Relaxed crystal structures

Li2S (Pnma), relaxed in r2SCAN+rVV10:
{"group": "Pnma", "cell": {"a": 6.269, "b": 3.788, "c": 7.197}, "sites": [["Li", "4c", 0.0219, 0.25, 0.1659], ["Li", "4c", 0.1414, 0.25, 0.5718], ["S", "4c", 0.2552, 0.25, 0.8901]]}

LiMgN (Pnma), relaxed in r2SCAN+rVV10:
{"group": "Pnma", "cell": {"a": 7.118, "b": 3.476, "c": 4.974}, "sites": [["Li", "4c", 0.4031, 0.25, 0.5268], ["Mg", "4c", 0.3563, 0.25, 0.0195], ["N", "4c", 0.1203, 0.25, 0.2689]]}

LiBeN (Pnma), relaxed in r2SCAN+rVV10:
{"group": "Pnma", "cell": {"a": 7.879, "b": 2.898, "c": 4.517}, "sites": [["Li", "4c", 0.4275, 0.25, 0.3403], ["Be", "4c", 0.2847, 0.25, 0.775], ["N", "4c", 0.1849, 0.25, 0.1006]]}

LiBeN (Pnma), relaxed in r2SCAN+rVV10:
{"group": "Pnma", "cell": {"a": 5.134, "b": 2.948, "c": 5.208}, "sites": [["Li", "4c", 0.0264, 0.25, 0.1656], ["Be", "4c", 0.1441, 0.25, 0.5744], ["N", "4c", 0.2953, 0.25, 0.8926]]}

BaO2 (Cmcm), relaxed in r2SCAN+rVV10:
{"group": "Cmcm", "cell": {"a": 3.791, "b": 7.56, "c": 6.912}, "sites": [["Ba", "4c", 0, 0.1099, 0.25], ["O", "8f", 0, 0.406, 0.0299]]}

NaBeN (Pnma), relaxed in r2SCAN:
{"group": "Pnma", "cell": {"a": 9.889, "b": 2.984, "c": 4.296}, "sites": [["Na", "4c", 0.4366, 0.25, 0.2829], ["Be", "4c", 0.276, 0.25, 0.7811], ["N", "4c", 0.1837, 0.25, 0.1221]]}

NaLiO (Pnma), relaxed in r2SCAN:
{"group": "Pnma", "cell": {"a": 8.073, "b": 3.407, "c": 5.261}, "sites": [["Li", "4c", 0.4367, 0.25, 0.5746], ["Na", "4c", 0.3513, 0.25, 0.0302], ["O", "4c", 0.0892, 0.25, 0.2122]]}

LiCaN (Pnma), relaxed in r2SCAN+rVV10:
{"group": "Pnma", "cell": {"a": 5.933, "b": 3.454, "c": 7.086}, "sites": [["Ca", "4c", 0.0204, 0.25, 0.1847], ["Li", "4c", 0.1253, 0.25, 0.5417], ["N", "4c", 0.269, 0.25, 0.9049]]}

LiBeN (Pnma), relaxed in r2SCAN+rVV10:
{"group": "Pnma", "cell": {"a": 7.193, "b": 2.998, "c": 4.799}, "sites": [["Be", "4c", 0.4408, 0.25, 0.5904], ["Li", "4c", 0.3527, 0.25, 0.0355], ["N", "4c", 0.0861, 0.25, 0.2033]]}

NaBeN (Pnma), relaxed in r2SCAN:
{"group": "Pnma", "cell": {"a": 5.739, "b": 3.023, "c": 7.911}, "sites": [["Na", "4c", 0.0022, 0.25, 0.1703], ["Be", "4c", 0.1077, 0.25, 0.491], ["N", "4c", 0.3136, 0.25, 0.9494]]}

NaBeN (Pnma), relaxed in r2SCAN+rVV10:
{"group": "Pnma", "cell": {"a": 8.436, "b": 3.052, "c": 5.441}, "sites": [["Be", "4c", 0.4621, 0.25, 0.596], ["Na", "4c", 0.3402, 0.25, 0.0281], ["N", "4c", 0.0679, 0.25, 0.1819]]}

GeO2 (Pnma), relaxed in r2SCAN+rVV10:
{"group": "Pnma", "cell": {"a": 9.179, "b": 2.863, "c": 4.55}, "sites": [["Ge", "4c", 0.135, 0.25, 1.0485], ["O", "4c", 0.7729, 0.25, 0.151], ["O", "4c", 0.9692, 0.25, 0.7826]]}

NaBeN (P42/mmc), relaxed in r2SCAN+rVV10:
{"group": "P4_2/mmc", "cell": {"a": 3.125, "c": 7.419}, "sites": [["Na", "2e", 0, 0, 0.25], ["Be", "2b", 0.5, 0.5, 0], ["N", "2c", 0, 0.5, 0]]}
